Relaxed structures from a DFT study of an O vacancy near the interface of Si4O5N2 on Si(001)

They can include metastable forms and reference structures, such as a clean host or a free molecule. Learned potentials proposed many of the starting structures, and made any amorphous part.

A periodic cell (H6N22O53Si154, charge -2), relaxed in r2SCAN:
235
Lattice="11.5491 0 0 0 11.5491 0 -0.5436 -0.5228 28.8671" pbc="T T T"
O 10.899 7.27 0.17
O 0.384 11.346 0.329
O 3.295 11.322 0.345
Si 9.288 3.83 0.562
O 5.149 6.019 0.607
Si 4.939 11.249 0.635
Si 10.29 11.381 0.553
Si 2.208 3.576 0.717
Si 4.574 7.53 0.667
Si 5.183 3.279 0.835
Si 9.456 7.435 1.005
Si 2.273 7.584 1.022
Si 1.839 11.351 1.141
Si 9.558 1.776 1.816
O 5.549 8.063 1.859
Si 5.472 5.226 2.049
Si 9.553 9.551 1.997
Si 5.482 1.451 2.141
Si 1.804 5.537 2.059
Si 9.38 5.501 2.224
Si 1.844 1.822 2.26
Si 5.533 9.659 2.296
Si 1.817 9.416 2.389
Si 7.583 1.709 3.265
Si 11.348 1.845 3.416
Si 11.398 5.55 3.434
Si 7.395 5.59 3.418
Si 7.612 9.638 3.407
Si 3.661 5.559 3.526
Si 11.343 9.434 3.535
Si 3.704 1.708 3.647
Si 3.689 9.557 3.749
Si 7.497 3.635 4.732
Si 7.498 7.592 4.711
Si 7.581 -0.075 4.827
Si 11.354 7.48 4.826
Si 11.362 11.435 4.791
Si 3.7 3.674 4.92
Si 11.371 3.689 4.856
Si 3.703 7.507 4.887
Si 3.644 11.434 5.066
Si 9.405 7.517 6.144
Si 1.737 3.664 6.224
Si 5.649 3.659 6.21
Si 9.412 3.686 6.161
Si 1.735 7.513 6.191
Si 5.644 7.541 6.192
Si 5.659 11.415 6.234
Si 9.476 11.43 6.199
Si 1.667 11.42 6.26
Si 5.65 5.606 7.548
Si 9.417 5.609 7.54
Si 1.707 9.454 7.533
Si 9.444 9.464 7.513
Si 1.718 1.773 7.608
Si 5.628 1.765 7.594
Si 9.455 1.783 7.573
Si 1.736 5.599 7.567
Si 5.621 9.466 7.555
Si 3.675 1.762 8.909
Si 7.537 1.753 8.944
Si 3.69 5.595 8.891
Si 7.532 5.61 8.945
Si 11.352 5.608 8.922
Si 3.647 9.471 8.864
Si 7.54 9.474 8.911
Si 11.36 9.466 8.903
Si 11.365 1.768 8.959
Si 3.658 -0.166 10.24
Si 3.649 7.543 10.217
Si -0.172 -0.176 10.304
Si 7.525 -0.17 10.31
Si -0.176 3.68 10.301
Si 3.675 3.672 10.278
Si 7.52 3.672 10.283
Si -0.173 7.562 10.264
Si 7.533 7.56 10.271
Si 5.547 -0.17 11.621
Si 9.437 3.63 11.623
Si 5.596 3.67 11.638
Si 1.756 7.528 11.634
Si 5.562 7.595 11.563
Si 9.464 7.58 11.618
Si 1.784 -0.156 11.653
Si 9.457 -0.175 11.671
Si 1.758 3.667 11.662
Si 9.494 5.597 12.85
Si 5.571 5.673 12.874
Si 5.553 1.729 13.004
Si 9.44 1.737 13.046
Si 1.731 5.596 13.009
Si 1.846 9.46 12.998
Si 5.542 9.472 12.997
Si 1.737 1.748 13.063
Si 9.44 9.468 13.051
Si 7.557 5.695 14.086
Si -0.249 5.467 14.322
Si 3.709 5.675 14.307
Si -0.084 9.439 14.29
Si 7.469 1.648 14.356
Si -0.198 1.731 14.445
Si 3.671 1.813 14.437
Si 7.432 9.479 14.364
Si 3.71 9.453 14.507
Si 7.404 3.759 15.306
Si -0.115 7.45 15.522
Si 7.603 7.489 15.591
Si -0.224 -0.258 15.743
Si 3.658 3.82 15.748
Si 3.674 -0.101 15.816
Si 7.473 -0.226 15.884
Si -0.268 3.626 15.874
Si 3.774 7.47 15.872
Si 9.561 8.116 16.732
Si 5.708 4.409 16.796
H 1.663 1.69 16.935
Si 9.086 3.776 16.861
Si 1.698 6.938 16.927
Si 1.666 0.194 17.028
Si 1.735 4.404 17.04
Si 5.84 6.783 16.953
Si 9.447 10.503 16.952
Si 5.53 -0.081 17.308
N 9.159 5.287 17.489
O 8.362 2.485 17.732
O 1.39 7.92 18.217
O 5.303 10.086 18.213
O 6.149 3.872 18.312
N 5.681 1.287 18.436
N 9.712 7.81 18.436
O 2.086 3.736 18.5
O 6.27 7.048 18.515
Si 6.978 2.493 18.592
O 9.47 10.479 18.625
Si 9.642 6.111 18.806
Si 1.771 0.062 19.373
O 11.11 5.648 19.392
Si 9.349 9.094 19.517
N 3.519 -0.041 19.588
O 3.385 8.72 19.619
Si 4.378 10.001 19.574
Si 1.77 8.467 19.693
Si 4.544 1.35 19.796
Si 7.134 7.157 19.892
N 1.079 1.591 19.961
Si 1.966 3.118 20.003
O 7.439 2.326 20.124
N 8.496 6.075 20.105
N 7.751 8.777 20.061
N 1.143 10.073 20.05
N 3.531 2.61 20.575
O 1.306 7.221 20.693
Si 0.41 5.803 20.756
O 5.368 9.814 20.842
O 1.345 4.433 20.862
H 6.132 6.918 20.936
O 10.312 9.184 20.858
O 7.581 -0.243 20.953
Si 6.965 9.828 21.135
O 10.785 0.172 21.185
Si -0.083 10.281 21.248
N 5.365 1.195 21.35
Si 7.048 1.255 21.288
O 10.237 2.606 21.257
Si 0.059 1.617 21.47
Si 8.994 5.737 21.69
N 10.732 5.916 22.014
H 2.942 0.537 22.084
Si 3.871 1.666 22.069
O 8.519 4.293 22.261
Si 9.157 2.815 22.432
O 7.881 1.799 22.556
O 8.113 6.797 22.563
O 7.219 9.327 22.673
O 0.641 10.242 22.726
Si 7.192 7.853 23.332
O 5.611 7.419 23.393
O 3.952 2.074 23.662
Si 10.947 6.187 23.699
H 1.118 4.629 23.774
O 9.889 2.612 23.864
O 10.823 7.767 24.101
Si 0.971 10.915 24.177
H 7.042 4.427 24.319
N 0.835 5.45 24.301
O 2.459 -0.011 24.423
O 3.196 8.119 24.365
O 9.636 5.582 24.47
O -0.093 0.509 24.598
Si 4.673 7.526 24.702
Si 3.558 1.077 24.915
N 7.8 7.769 24.94
Si 10.436 1.678 25.037
N 7.085 4.975 25.168
N 0.851 9.535 25.207
Si 8.363 6.111 25.312
O 4.88 0.284 25.438
O 4.566 6.045 25.403
Si 10.893 8.772 25.375
O 9.746 9.905 25.478
Si 2.158 8.522 25.569
O 9.209 0.937 25.806
N 5.348 8.633 25.837
Si 1.315 5.548 25.952
O -0.418 2.709 26.063
Si 7.03 8.843 26.051
N 7.244 10.564 26.05
O 3.023 1.975 26.158
Si 5.714 5.162 26.171
O 1.763 7.08 26.206
Si 8.875 10.996 26.314
O 2.449 4.487 26.424
Si 5.901 -0.068 26.659
O 10.858 7.918 26.75
O 2.93 9.36 26.708
N 5.079 3.692 26.81
N 8.843 6.166 26.947
Si 3.385 3.308 27.029
N -0.018 5.25 27.018
Si 4.435 9.104 27.192
O 6.462 1.308 27.317
Si -0.39 3.612 27.384
O 6.273 6.037 27.433
Si 10.435 6.505 27.426
O 7.418 8.389 27.573
Si 6.054 2.763 27.935
N 5.078 10.546 27.895
O 9.168 10.901 27.912
Si 7.606 6.803 27.952
O 4.385 7.892 28.247
O 0.678 2.862 28.321
O 9.835 3.584 28.278
O 7.397 3.453 28.512
H 1.203 7.291 28.535
N 3.176 3.001 28.75

A periodic cell (H6N22O53Si154), relaxed in r2SCAN:
235
Lattice="11.5491 0 0 0 11.5491 0 -0.5436 -0.5228 28.8671" pbc="T T T"
O 10.902 7.31 0.167
O 0.391 11.348 0.315
O 3.299 11.322 0.34
Si 10.298 11.404 0.536
Si 9.292 3.844 0.574
O 5.136 6.028 0.596
Si 4.941 11.262 0.647
Si 2.205 3.573 0.706
Si 4.561 7.54 0.661
Si 5.193 3.286 0.846
Si 9.463 7.452 1.023
Si 2.265 7.588 1.034
Si 1.842 11.351 1.138
Si 9.557 1.785 1.817
O 5.562 8.075 1.83
Si 5.47 5.243 2.042
Si 9.55 9.575 1.991
Si 5.484 1.459 2.15
Si 1.796 5.532 2.053
Si 9.383 5.513 2.232
Si 1.838 1.823 2.253
Si 5.535 9.662 2.296
Si 1.813 9.422 2.394
Si 7.584 1.711 3.27
Si 11.347 1.847 3.418
Si 7.392 5.598 3.416
Si 11.399 5.55 3.439
Si 7.611 9.645 3.407
Si 3.656 5.558 3.521
Si 11.338 9.443 3.533
Si 3.696 1.712 3.646
Si 3.689 9.555 3.747
Si 7.495 3.64 4.729
Si 7.497 7.597 4.711
Si 7.579 -0.073 4.83
Si 11.351 7.484 4.823
Si 11.359 11.438 4.793
Si 3.697 3.676 4.919
Si 11.368 3.689 4.859
Si 3.699 7.504 4.884
Si 3.642 11.434 5.061
Si 9.402 7.515 6.143
Si 1.735 3.663 6.225
Si 5.646 3.658 6.207
Si 9.408 3.685 6.162
Si 1.732 7.512 6.189
Si 5.641 7.539 6.189
Si 5.655 11.414 6.232
Si 9.474 11.429 6.201
Si 1.665 11.418 6.258
Si 5.647 5.603 7.546
Si 9.412 5.608 7.541
Si 1.704 9.451 7.532
Si 9.441 9.46 7.513
Si 1.717 1.77 7.606
Si 5.625 1.763 7.592
Si 9.45 1.782 7.572
Si 1.733 5.598 7.567
Si 5.616 9.463 7.551
Si 7.533 1.747 8.942
Si 3.673 1.757 8.907
Si 3.688 5.588 8.889
Si 7.527 5.604 8.947
Si 11.348 5.603 8.921
Si 3.645 9.464 8.862
Si 7.534 9.467 8.908
Si 11.356 9.459 8.902
Si 11.362 1.763 8.956
Si 3.656 -0.173 10.235
Si 3.648 7.536 10.216
Si -0.176 -0.183 10.3
Si 7.52 -0.177 10.306
Si -0.18 3.673 10.298
Si 3.673 3.664 10.276
Si 7.516 3.662 10.283
Si -0.178 7.555 10.264
Si 7.526 7.556 10.271
Si 1.781 -0.166 11.645
Si 5.543 -0.182 11.618
Si 9.433 3.618 11.621
Si 5.593 3.658 11.64
Si 1.754 7.517 11.63
Si 5.557 7.583 11.569
Si 9.458 7.57 11.617
Si 9.451 -0.186 11.665
Si 1.754 3.658 11.657
Si 9.484 5.585 12.846
Si 5.57 5.658 12.878
Si 5.55 1.712 13.004
Si 9.431 1.723 13.043
Si 1.73 5.584 13.005
Si 1.844 9.451 12.99
Si 5.539 9.464 12.999
Si 9.434 9.459 13.048
Si 1.735 1.736 13.054
Si 7.554 5.674 14.093
Si -0.254 5.459 14.308
Si 3.707 5.657 14.307
Si -0.084 9.423 14.28
Si 7.464 1.63 14.36
Si -0.201 1.718 14.432
Si 3.663 1.805 14.434
Si 7.431 9.46 14.366
Si 3.701 9.436 14.505
Si 7.392 3.736 15.316
Si -0.118 7.438 15.514
Si 7.596 7.471 15.595
Si -0.241 -0.273 15.735
Si 3.683 -0.114 15.815
Si 3.657 3.802 15.755
Si 7.477 -0.247 15.89
Si -0.28 3.611 15.852
Si 3.778 7.454 15.867
Si 9.56 8.086 16.728
Si 5.702 4.394 16.808
Si 9.079 3.751 16.857
Si 1.703 6.915 16.899
Si 1.659 0.187 16.998
H 1.646 1.684 17.042
Si 1.714 4.399 17.001
Si 5.835 6.766 16.96
Si 9.447 10.47 16.961
Si 5.538 -0.107 17.305
N 9.151 5.248 17.514
O 8.383 2.458 17.78
O 1.404 7.863 18.23
O 5.299 10.069 18.233
O 6.143 3.849 18.332
N 9.729 7.775 18.44
N 5.678 1.261 18.457
O 2.008 3.745 18.509
O 6.258 7.035 18.53
Si 6.975 2.478 18.601
O 9.52 10.454 18.654
Si 9.638 6.082 18.812
Si 1.821 -0.064 19.32
O 11.104 5.599 19.419
Si 9.353 9.047 19.51
N 3.519 -0.076 19.631
Si 4.401 9.96 19.596
Si 1.789 8.395 19.692
O 3.392 8.693 19.655
Si 4.538 1.33 19.79
Si 7.126 7.143 19.897
N 1.052 1.582 19.991
Si 1.978 3.177 20.001
N 1.137 10.019 20.046
O 7.434 2.305 20.147
N 8.497 6.069 20.121
N 7.755 8.767 20.061
N 3.49 2.58 20.561
Si 11.123 1.476 20.695
O 1.319 7.176 20.718
Si 0.384 5.788 20.782
O 1.306 4.382 20.933
O 10.322 9.097 20.874
O 5.38 9.801 20.869
O 7.574 -0.248 20.969
H 6.135 6.916 20.955
O 10.637 0.049 21.104
O 10.156 2.622 21.154
Si 6.98 9.807 21.15
Si -0.075 10.174 21.245
Si 7.018 1.235 21.3
N 5.335 1.19 21.359
Si 8.993 5.763 21.706
N 10.729 5.906 22.036
H 2.832 0.62 22.092
Si 3.858 1.67 22.082
O 8.528 4.294 22.257
Si 9.106 2.825 22.455
O 7.878 1.781 22.565
O 8.108 6.793 22.584
O 7.255 9.327 22.683
O 0.629 10.355 22.692
O 5.619 7.438 23.399
Si 7.2 7.86 23.363
O 3.939 2.086 23.658
O 10.037 2.568 23.726
H 1.486 5.118 23.667
Si 10.942 6.201 23.728
O 10.776 7.799 24.048
Si 1.007 10.915 24.198
H 7.004 4.484 24.303
N 0.83 5.491 24.341
O 2.495 -0.014 24.406
O 3.196 8.106 24.365
O -0.007 0.588 24.517
O 9.644 5.581 24.495
Si 4.682 7.532 24.717
Si 3.577 1.087 24.94
Si 10.469 1.691 25.014
N 7.813 7.778 24.96
N 7.089 4.982 25.178
N 0.854 9.519 25.166
Si 8.364 6.117 25.342
Si 10.878 8.777 25.345
O 4.906 0.309 25.438
O 4.575 6.043 25.394
O 9.77 9.944 25.441
Si 2.174 8.526 25.581
O 9.215 0.938 25.695
N 5.351 8.643 25.844
O -0.464 2.75 26.038
Si 1.331 5.577 25.995
N 7.253 10.572 26.048
Si 7.031 8.851 26.073
O 3.015 1.993 26.151
Si 5.715 5.167 26.189
O 1.807 7.102 26.264
Si 8.881 11.017 26.289
O 2.465 4.506 26.433
Si 5.918 -0.055 26.676
O 10.854 7.914 26.704
O 2.94 9.424 26.671
N 5.085 3.693 26.813
Si 3.391 3.319 27.047
N -0.022 5.268 27.012
N 8.839 6.17 26.968
Si 4.43 9.129 27.196
O 6.487 1.321 27.315
Si -0.388 3.629 27.386
O 6.271 6.056 27.438
Si 10.432 6.522 27.434
O 7.423 8.4 27.589
Si 6.068 2.772 27.947
N 5.086 10.562 27.898
O 9.206 10.967 27.874
Si 7.603 6.812 27.98
O 4.34 7.905 28.229
O 0.712 2.867 28.268
O 9.859 3.592 28.301
O 7.415 3.471 28.498
H 1.195 7.3 28.547
N 3.185 2.998 28.755

A periodic cell (H6N22O53Si154, charge -2), relaxed in r2SCAN:
235
Lattice="11.5491 0 0 0 11.5491 0 -0.5436 -0.5228 28.8671" pbc="T T T"
O 10.905 7.326 0.17
O 0.385 11.349 0.312
O 3.294 11.322 0.334
Si 10.289 11.41 0.513
Si 9.292 3.856 0.592
O 5.14 6.03 0.6
Si 4.939 11.257 0.63
Si 2.212 3.573 0.678
Si 4.563 7.542 0.656
Si 5.208 3.295 0.835
Si 9.46 7.457 1.009
Si 2.265 7.591 1.024
Si 1.836 11.353 1.129
Si 9.552 1.787 1.813
O 5.556 8.079 1.832
Si 5.466 5.245 2.048
Si 1.788 5.531 2.037
Si 9.54 9.58 1.979
Si 5.481 1.46 2.135
Si 1.834 1.829 2.238
Si 9.358 5.529 2.241
Si 5.526 9.667 2.293
Si 1.807 9.423 2.388
Si 7.577 1.714 3.266
Si 11.344 1.849 3.411
Si 7.376 5.611 3.432
Si 11.388 5.553 3.431
Si 7.603 9.65 3.405
Si 3.642 5.559 3.515
Si 11.328 9.447 3.525
Si 3.692 1.716 3.634
Si 3.681 9.559 3.745
Si 7.486 3.643 4.732
Si 7.484 7.607 4.722
Si 7.571 -0.068 4.831
Si 11.341 7.488 4.819
Si 11.352 11.441 4.791
Si 3.688 3.677 4.916
Si 11.36 3.692 4.854
Si 3.688 7.506 4.884
Si 3.634 11.44 5.057
Si 9.395 7.519 6.148
Si 1.726 3.664 6.225
Si 5.636 3.66 6.211
Si 9.401 3.687 6.164
Si 1.721 7.516 6.19
Si 5.627 7.545 6.197
Si 5.645 11.419 6.235
Si 9.466 11.432 6.203
Si 1.658 11.421 6.258
Si 9.404 5.609 7.546
Si 1.695 9.456 7.535
Si 9.432 9.464 7.519
Si 1.706 1.772 7.61
Si 5.614 1.766 7.599
Si 9.441 1.784 7.579
Si 1.722 5.6 7.569
Si 5.637 5.605 7.552
Si 5.604 9.469 7.56
Si 3.661 1.758 8.915
Si 3.675 5.591 8.895
Si 11.34 5.604 8.929
Si 3.632 9.469 8.871
Si 7.524 9.471 8.918
Si 11.348 9.463 8.909
Si 7.523 1.75 8.953
Si 11.353 1.764 8.965
Si 7.518 5.606 8.954
Si 3.643 -0.17 10.248
Si 3.634 7.538 10.222
Si -0.185 -0.181 10.313
Si 7.51 -0.174 10.322
Si -0.189 3.674 10.31
Si 3.659 3.667 10.286
Si 7.506 3.666 10.297
Si -0.186 7.558 10.272
Si 7.517 7.557 10.283
Si 5.53 -0.179 11.633
Si 9.426 3.62 11.637
Si 1.745 7.519 11.643
Si 5.542 7.586 11.576
Si 9.453 7.573 11.63
Si 1.77 -0.165 11.664
Si 9.444 -0.184 11.683
Si 1.744 3.657 11.675
Si 5.578 3.661 11.652
Si 9.485 5.589 12.863
Si 5.549 5.664 12.89
Si 5.533 1.718 13.02
Si 1.716 5.587 13.02
Si 1.832 9.449 13.008
Si 5.522 9.463 13.013
Si 1.722 1.736 13.079
Si 9.431 1.726 13.064
Si 9.431 9.459 13.067
Si 7.541 5.684 14.09
Si -0.258 5.445 14.339
Si 3.686 5.66 14.329
Si -0.09 9.431 14.312
Si 7.454 1.638 14.366
Si 7.418 9.463 14.375
Si -0.206 1.709 14.47
Si 3.651 1.799 14.463
Si 3.689 9.443 14.527
Si 7.393 3.752 15.312
Si -0.122 7.432 15.532
Si 7.591 7.472 15.601
Si -0.233 -0.272 15.784
Si 3.644 -0.117 15.848
Si 3.631 3.807 15.777
Si 7.462 -0.241 15.891
Si -0.279 3.598 15.898
Si 3.755 7.456 15.893
Si 9.553 8.089 16.742
Si 5.691 4.393 16.8
Si 9.085 3.734 16.861
H 1.641 1.688 16.989
Si 5.827 6.762 16.963
Si 1.68 6.925 16.958
Si 9.429 10.479 16.962
Si 1.642 0.192 17.085
Si 1.708 4.388 17.087
Si 5.518 -0.107 17.316
N 9.165 5.234 17.513
O 8.296 2.445 17.673
O 1.373 7.915 18.246
O 5.304 10.063 18.234
O 6.121 3.855 18.321
N 5.666 1.265 18.443
N 9.719 7.761 18.443
O 6.265 7.003 18.528
Si 6.953 2.473 18.576
O 2.034 3.735 18.561
O 9.42 10.418 18.627
Si 9.658 6.064 18.818
Si 1.819 0.04 19.438
O 11.131 5.607 19.414
Si 9.341 9.039 19.523
N 3.549 -0.065 19.644
O 3.378 8.703 19.64
Si 4.388 9.967 19.598
Si 1.761 8.449 19.725
Si 4.564 1.334 19.816
Si 10.827 1.522 19.906
Si 7.136 7.097 19.901
N 1.127 1.552 20.067
O 7.45 2.299 20.099
Si 1.961 3.085 20.059
N 8.51 6.032 20.119
N 7.747 8.716 20.075
N 1.153 10.062 20.093
N 3.553 2.595 20.592
O 1.324 7.184 20.715
Si 0.424 5.768 20.78
O 7.573 -0.287 20.914
O 10.625 0.17 20.909
O 1.351 4.391 20.944
H 6.139 6.845 20.948
O 10.315 9.158 20.858
O 5.373 9.766 20.868
O 10.279 2.649 21.067
Si 6.974 9.784 21.133
Si -0.152 10.355 21.188
Si 7.091 1.221 21.269
N 5.405 1.191 21.372
Si 9.012 5.697 21.7
N 10.746 5.898 22.028
H 2.944 0.587 22.119
Si 3.922 1.675 22.084
Si 9.276 2.767 22.312
O 8.585 4.237 22.259
O 8.016 1.731 22.488
O 8.12 6.74 22.587
O 7.257 9.303 22.674
O 0.498 10.463 22.7
Si 7.218 7.83 23.333
O 5.633 7.41 23.391
O 3.976 2.101 23.674
O 10.093 2.568 23.698
H 1.295 4.798 23.715
Si 10.957 6.183 23.705
O 10.806 7.77 24.079
Si 0.974 10.96 24.173
H 7.08 4.414 24.335
N 0.855 5.48 24.32
O 3.217 8.112 24.345
O 2.487 -0.002 24.388
O 9.665 5.569 24.497
O 0.022 0.613 24.685
Si 4.693 7.523 24.696
Si 3.575 1.087 24.916
N 7.82 7.765 24.945
Si 10.446 1.72 25
N 0.866 9.535 25.134
N 7.11 4.972 25.178
Si 8.386 6.11 25.323
Si 10.899 8.787 25.337
O 4.891 0.291 25.439
O 4.587 6.042 25.397
O 9.772 9.941 25.435
Si 2.179 8.541 25.538
O 9.18 0.95 25.668
N 5.362 8.632 25.833
Si 1.342 5.582 25.968
Si 7.043 8.845 26.047
N 7.254 10.566 26.038
O 3.026 1.99 26.148
O 10.97 2.802 26.07
Si 5.734 5.163 26.172
O 1.794 7.115 26.219
Si 8.882 11.027 26.258
O 2.476 4.512 26.426
Si 5.913 -0.068 26.659
O 10.866 7.954 26.726
O 2.945 9.409 26.658
N 5.099 3.692 26.806
Si 3.401 3.319 27.027
N 0.007 5.296 27.029
N 8.863 6.179 26.958
Si 4.435 9.116 27.177
O 6.473 1.306 27.317
Si -0.391 3.665 27.399
O 6.286 6.045 27.434
Si 10.451 6.548 27.429
O 7.43 8.399 27.572
Si 6.083 2.769 27.93
N 5.087 10.548 27.891
O 9.205 10.985 27.854
Si 7.618 6.813 27.956
O 0.735 2.869 28.229
O 4.346 7.899 28.223
O 9.925 3.678 28.416
O 7.458 3.443 28.454
H 1.206 7.312 28.534
N 3.201 3.004 28.745

A periodic cell (H6N22O53Si154, charge -1, net moment 1 μB), relaxed in r2SCAN:
235
Lattice="11.5491 0 0 0 11.5491 0 -0.5436 -0.5228 28.8671" pbc="T T T"
O 10.902 7.288 0.169
O 0.389 11.348 0.323
O 3.298 11.323 0.343
Si 10.295 11.393 0.544
Si 9.291 3.838 0.564
O 5.142 6.025 0.601
Si 4.942 11.257 0.641
Si 2.206 3.576 0.71
Si 4.568 7.537 0.663
Si 5.186 3.284 0.838
Si 9.46 7.445 1.013
Si 2.27 7.589 1.027
Si 1.841 11.353 1.14
Si 9.558 1.783 1.814
O 5.555 8.07 1.845
Si 5.47 5.236 2.044
Si 9.552 9.564 1.993
Si 5.483 1.457 2.144
Si 1.8 5.537 2.055
Si 9.382 5.507 2.226
Si 1.841 1.824 2.256
Si 5.534 9.661 2.296
Si 1.816 9.421 2.392
Si 7.583 1.711 3.267
Si 11.347 1.848 3.416
Si 7.394 5.594 3.415
Si 11.398 5.551 3.436
Si 7.612 9.642 3.406
Si 3.658 5.56 3.523
Si 11.34 9.44 3.534
Si 3.7 1.712 3.647
Si 3.69 9.558 3.748
Si 7.495 3.639 4.73
Si 7.497 7.595 4.709
Si 7.579 -0.073 4.827
Si 11.352 7.483 4.824
Si 11.359 11.438 4.791
Si 3.698 3.677 4.919
Si 11.368 3.691 4.857
Si 3.7 7.507 4.885
Si 3.642 11.436 5.064
Si 9.402 7.517 6.143
Si 1.735 3.665 6.224
Si 5.646 3.66 6.208
Si 9.409 3.687 6.162
Si 1.733 7.513 6.189
Si 5.642 7.541 6.189
Si 5.656 11.416 6.232
Si 9.474 11.431 6.199
Si 1.664 11.42 6.258
Si 5.647 5.605 7.547
Si 9.412 5.61 7.541
Si 1.704 9.454 7.532
Si 9.441 9.463 7.512
Si 1.716 1.772 7.606
Si 5.625 1.765 7.593
Si 9.45 1.784 7.572
Si 1.733 5.599 7.567
Si 5.617 9.465 7.553
Si 3.672 1.76 8.907
Si 7.533 1.751 8.943
Si 3.687 5.592 8.89
Si 7.527 5.609 8.947
Si 11.348 5.606 8.921
Si 3.644 9.469 8.862
Si 7.535 9.472 8.909
Si 11.356 9.463 8.901
Si 11.361 1.766 8.957
Si 3.655 -0.169 10.237
Si 3.646 7.54 10.216
Si -0.176 -0.179 10.301
Si 7.52 -0.173 10.308
Si -0.181 3.677 10.299
Si 3.672 3.668 10.277
Si 7.516 3.668 10.284
Si -0.178 7.559 10.264
Si 7.527 7.56 10.272
Si 1.78 -0.161 11.649
Si 5.543 -0.175 11.619
Si 9.433 3.624 11.622
Si 5.592 3.664 11.64
Si 1.753 7.523 11.632
Si 5.556 7.591 11.567
Si 9.459 7.576 11.618
Si 9.452 -0.18 11.668
Si 1.754 3.663 11.659
Si 9.487 5.592 12.847
Si 5.569 5.667 12.875
Si 5.549 1.72 13.004
Si 9.434 1.73 13.045
Si 1.728 5.591 13.006
Si 1.843 9.456 12.994
Si 5.537 9.47 13
Si 1.733 1.742 13.058
Si 9.436 9.464 13.05
Si 7.553 5.685 14.088
Si -0.254 5.462 14.315
Si 3.705 5.667 14.305
Si -0.085 9.432 14.287
Si 7.464 1.639 14.358
Si -0.202 1.724 14.439
Si 3.663 1.809 14.436
Si 7.429 9.47 14.366
Si 3.701 9.447 14.508
Si 7.396 3.748 15.31
Si -0.117 7.443 15.517
Si 7.598 7.479 15.592
Si -0.233 -0.266 15.742
Si 3.655 3.812 15.748
Si 3.672 -0.105 15.821
Si 7.474 -0.236 15.888
Si -0.276 3.618 15.863
Si 3.774 7.462 15.869
Si 9.56 8.098 16.73
Si 5.703 4.401 16.799
Si 9.08 3.76 16.861
Si 1.699 6.926 16.913
Si 1.657 0.197 17.021
H 1.648 1.695 16.983
Si 1.723 4.401 17.02
Si 5.837 6.774 16.956
Si 9.445 10.484 16.958
Si 5.532 -0.094 17.306
N 9.156 5.266 17.499
O 8.364 2.471 17.753
O 1.397 7.893 18.222
O 5.297 10.077 18.221
O 6.14 3.861 18.318
N 5.68 1.272 18.447
N 9.721 7.788 18.436
O 2.053 3.742 18.503
O 6.265 7.039 18.521
Si 6.973 2.487 18.598
O 9.491 10.459 18.637
Si 9.642 6.092 18.808
Si 1.789 0.013 19.359
O 11.11 5.618 19.405
Si 9.352 9.066 19.513
N 3.517 -0.057 19.612
O 3.39 8.704 19.636
Si 4.386 9.982 19.584
Si 1.78 8.431 19.692
Si 4.545 1.337 19.795
Si 7.131 7.147 19.894
N 1.08 1.587 19.984
Si 1.981 3.137 19.995
N 1.143 10.045 20.048
O 7.422 2.324 20.139
N 8.498 6.069 20.111
N 7.753 8.769 20.062
N 3.53 2.606 20.564
O 1.317 7.19 20.701
Si 0.401 5.787 20.768
O 1.322 4.39 20.902
H 6.134 6.912 20.944
O 10.32 9.13 20.864
O 5.375 9.807 20.851
O 7.58 -0.245 20.957
O 10.715 0.101 21.127
Si 6.973 9.819 21.139
Si -0.121 1.556 21.225
O 10.168 2.603 21.192
Si -0.081 10.224 21.241
Si 7.034 1.244 21.295
N 5.35 1.179 21.359
Si 8.993 5.749 21.697
N 10.732 5.904 22.024
H 2.864 0.615 22.088
Si 3.874 1.678 22.072
O 8.515 4.298 22.262
Si 9.124 2.823 22.433
O 7.871 1.794 22.565
O 8.116 6.803 22.57
O 7.236 9.331 22.677
O 0.643 10.294 22.707
Si 7.198 7.859 23.344
O 5.618 7.429 23.396
O 3.948 2.087 23.659
H 1.245 4.757 23.732
Si 10.947 6.193 23.71
O 9.96 2.599 23.793
O 10.812 7.781 24.08
Si 0.991 10.914 24.184
H 7.026 4.457 24.311
N 0.84 5.478 24.315
O 2.477 -0.006 24.409
O 3.199 8.119 24.365
O -0.045 0.562 24.532
O 9.639 5.585 24.479
Si 4.679 7.532 24.708
Si 3.571 1.085 24.925
N 7.809 7.777 24.948
Si 10.453 1.689 25.019
N 7.087 4.982 25.173
N 0.854 9.534 25.192
Si 8.365 6.117 25.325
O 4.895 0.298 25.436
O 4.571 6.048 25.4
Si 10.889 8.776 25.363
O 9.761 9.927 25.456
Si 2.168 8.528 25.573
O 9.219 0.938 25.75
N 5.352 8.641 25.839
O -0.433 2.731 26.045
Si 1.324 5.564 25.969
N 7.251 10.571 26.048
Si 7.033 8.85 26.06
O 3.021 1.985 26.153
Si 5.715 5.168 26.179
O 1.778 7.095 26.229
Si 8.881 11.007 26.3
O 2.457 4.496 26.423
Si 5.911 -0.06 26.666
O 10.855 7.921 26.732
O 2.937 9.392 26.691
N 5.083 3.696 26.81
Si 3.389 3.315 27.036
N -0.017 5.261 27.016
N 8.843 6.17 26.956
Si 4.435 9.118 27.193
O 6.475 1.317 27.314
Si -0.388 3.622 27.381
O 6.273 6.048 27.435
Si 10.435 6.515 27.43
O 7.423 8.396 27.579
Si 6.06 2.77 27.94
N 5.084 10.557 27.896
O 9.19 10.935 27.891
Si 7.606 6.81 27.964
O 4.366 7.901 28.238
O 0.692 2.865 28.295
O 9.844 3.586 28.279
O 7.404 3.465 28.507
H 1.197 7.3 28.542
N 3.179 3.002 28.75
